Relaxed structures: F-43m ZnSe(110) on R-3m RbLuS2(10-14)

3 cells of ZnSe(110) on 2 of RbLuS2(10-14), with [1-10] along [1-210]; the film is strained by +4.7% and −1.1% in the plane and −1.6% along its normal. The learned potential PET-MAD placed the film on the substrate, for up to three pairs of terminations. DFT then relaxed up to 6 Å on each side of the interface, with the rest of the substrate held and the rest of the film rigid, and the same atoms of each slab alone.

The interface (14 Lu, 14 Rb, 28 S, 30 Se and 30 Zn atoms), relaxed in r2SCAN+rVV10:
116
Lattice="3.9486 0 0 0 17.7261 0 0 0 51.84" pbc="T T F"
Rb 0.007 7.064 6.699
Rb 0.007 15.927 6.699
S 1.977 0.896 6.757
S 1.977 9.759 6.757
Lu 0.001 2.577 7.227
S 1.977 4.453 7.204
Lu 0.001 11.44 7.227
S 1.977 13.316 7.204
S 0.001 2.658 9.798
S 0.001 11.521 9.798
Rb 1.977 0.02 9.889
Lu 1.975 4.531 9.902
Rb 1.977 8.883 9.889
Lu 1.975 13.394 9.902
S 0 6.333 10.119
S 0 15.196 10.119
S 1.974 4.435 12.616
S 1.974 13.298 12.616
Rb 0 1.827 12.851
Lu 0 6.258 12.851
Rb 0 10.69 12.851
Lu 0 15.121 12.851
S 1.974 8.081 13.087
S 1.974 16.944 13.087
S 0 6.194 15.548
S 0 15.057 15.548
Rb 1.974 3.586 15.784
Lu 1.974 8.017 15.784
Rb 1.974 12.449 15.784
Lu 1.974 16.88 15.784
S 0 0.977 16.02
S 0 9.84 16.02
S 1.974 7.953 18.48
S 1.974 16.816 18.48
Lu 0 0.913 18.716
Rb 0 5.345 18.716
Lu 0 9.776 18.716
Rb 0 14.208 18.716
S 1.974 2.736 18.952
S 1.974 11.599 18.952
S 0 0.84 21.36
S 0.001 9.719 21.426
Lu 1.975 2.603 21.604
Rb 1.976 7.048 21.716
Lu 1.977 11.556 21.674
Rb 1.975 16.078 21.706
S 0.001 4.483 21.935
S 0.003 13.379 21.9
S 1.975 2.327 24.179
S 1.98 11.561 24.415
Rb 0.035 8.808 24.488
Lu 0.004 13.377 24.548
Lu 0 4.049 24.557
S 1.978 15.266 24.785
S 1.975 5.735 25.293
Rb 0.002 0.114 25.35
Zn 1.976 15.306 27.172
Se 3.947 2.964 27.305
Zn 1.973 4.445 27.281
Se 0.002 13.96 27.427
Se 3.929 8.536 27.564
Zn 1.955 9.724 28.067
Se 1.972 17.341 28.929
Zn 3.947 1.198 29.088
Se 1.968 5.632 29.422
Zn 3.942 7.018 29.466
Se 1.97 11.52 29.576
Zn 3.944 12.928 29.569
Zn 1.971 16.056 31.141
Se 3.945 2.539 31.213
Zn 1.97 4.037 31.291
Se 3.945 14.565 31.34
Se 3.947 8.539 31.381
Zn 1.973 9.941 31.422
Zn 3.947 1.143 33.262
Se 1.972 5.582 33.262
Zn 3.947 7.052 33.262
Se 1.972 11.491 33.262
Zn 3.947 12.96 33.262
Se 1.972 17.399 33.262
Se 3.946 2.628 35.225
Zn 1.972 4.097 35.225
Se 3.946 8.536 35.225
Zn 1.972 10.006 35.225
Se 3.946 14.445 35.225
Zn 1.972 15.915 35.225
Zn 3.947 1.143 37.188
Se 1.972 5.582 37.188
Zn 3.947 7.052 37.188
Se 1.972 11.491 37.188
Zn 3.947 12.96 37.188
Se 1.972 17.399 37.188
Se 3.946 2.628 39.151
Zn 1.972 4.097 39.151
Se 3.946 8.536 39.151
Zn 1.972 10.006 39.151
Se 3.946 14.445 39.151
Zn 1.972 15.915 39.151
Zn 0 1.135 41.085
Se 1.973 5.565 41.124
Zn 0 7.044 41.085
Se 1.973 11.474 41.124
Zn 0 12.953 41.085
Se 1.973 17.383 41.124
Se 3.947 2.629 43.06
Zn 1.975 4.105 43.145
Se 3.947 8.537 43.06
Zn 1.975 10.013 43.145
Se 3.947 14.446 43.06
Zn 1.975 15.922 43.145
Zn 3.944 0.73 44.523
Zn 3.944 6.639 44.523
Zn 3.944 12.548 44.523
Se 1.971 5.478 45.155
Se 1.971 11.387 45.155
Se 1.971 17.295 45.155

The strained slab of F-43m ZnSe(110) alone (30 Se and 30 Zn atoms), relaxed in r2SCAN+rVV10:
60
Lattice="3.9486 0 0 0 17.7261 0 0 0 32" pbc="T T F"
Se 3.947 2.526 7.051
Se 3.947 8.434 7.051
Se 3.947 14.343 7.051
Zn 1.971 3.687 7.683
Zn 1.971 9.596 7.683
Zn 1.971 15.504 7.683
Zn 0.002 1.153 9.06
Se 1.974 5.585 9.146
Zn 0.002 7.061 9.06
Se 1.974 11.494 9.146
Zn 0.002 12.97 9.06
Se 1.974 17.403 9.146
Se 0 2.613 11.083
Zn 1.976 4.091 11.12
Se 0 8.522 11.083
Zn 1.976 10 11.12
Se 0 14.431 11.083
Zn 1.976 15.909 11.12
Zn 0 1.146 13.056
Se 1.974 5.585 13.056
Zn 0 7.055 13.056
Se 1.974 11.494 13.056
Zn 0 12.964 13.056
Se 1.974 17.402 13.056
Se 3.948 2.631 15.018
Zn 1.974 4.101 15.019
Se 3.948 8.539 15.018
Zn 1.974 10.009 15.019
Se 3.948 14.448 15.018
Zn 1.974 15.918 15.019
Zn 0 1.146 16.982
Se 1.974 5.585 16.981
Zn 0 7.055 16.982
Se 1.974 11.494 16.981
Zn 0 12.964 16.982
Se 1.974 17.402 16.981
Se 3.948 2.631 18.944
Zn 1.974 4.101 18.945
Se 3.948 8.539 18.944
Zn 1.974 10.009 18.945
Se 3.948 14.448 18.944
Zn 1.974 15.918 18.945
Zn 0.002 1.138 20.879
Se 1.975 5.568 20.918
Zn 0.002 7.047 20.879
Se 1.975 11.477 20.918
Zn 0.002 12.956 20.879
Se 1.975 17.386 20.918
Se 0 2.632 22.854
Zn 1.977 4.108 22.939
Se 0 8.541 22.854
Zn 1.977 10.017 22.939
Se 0 14.449 22.854
Zn 1.977 15.925 22.939
Zn 3.945 0.734 24.317
Zn 3.945 6.642 24.317
Zn 3.945 12.551 24.317
Se 1.973 5.481 24.949
Se 1.973 11.39 24.949
Se 1.973 17.299 24.949
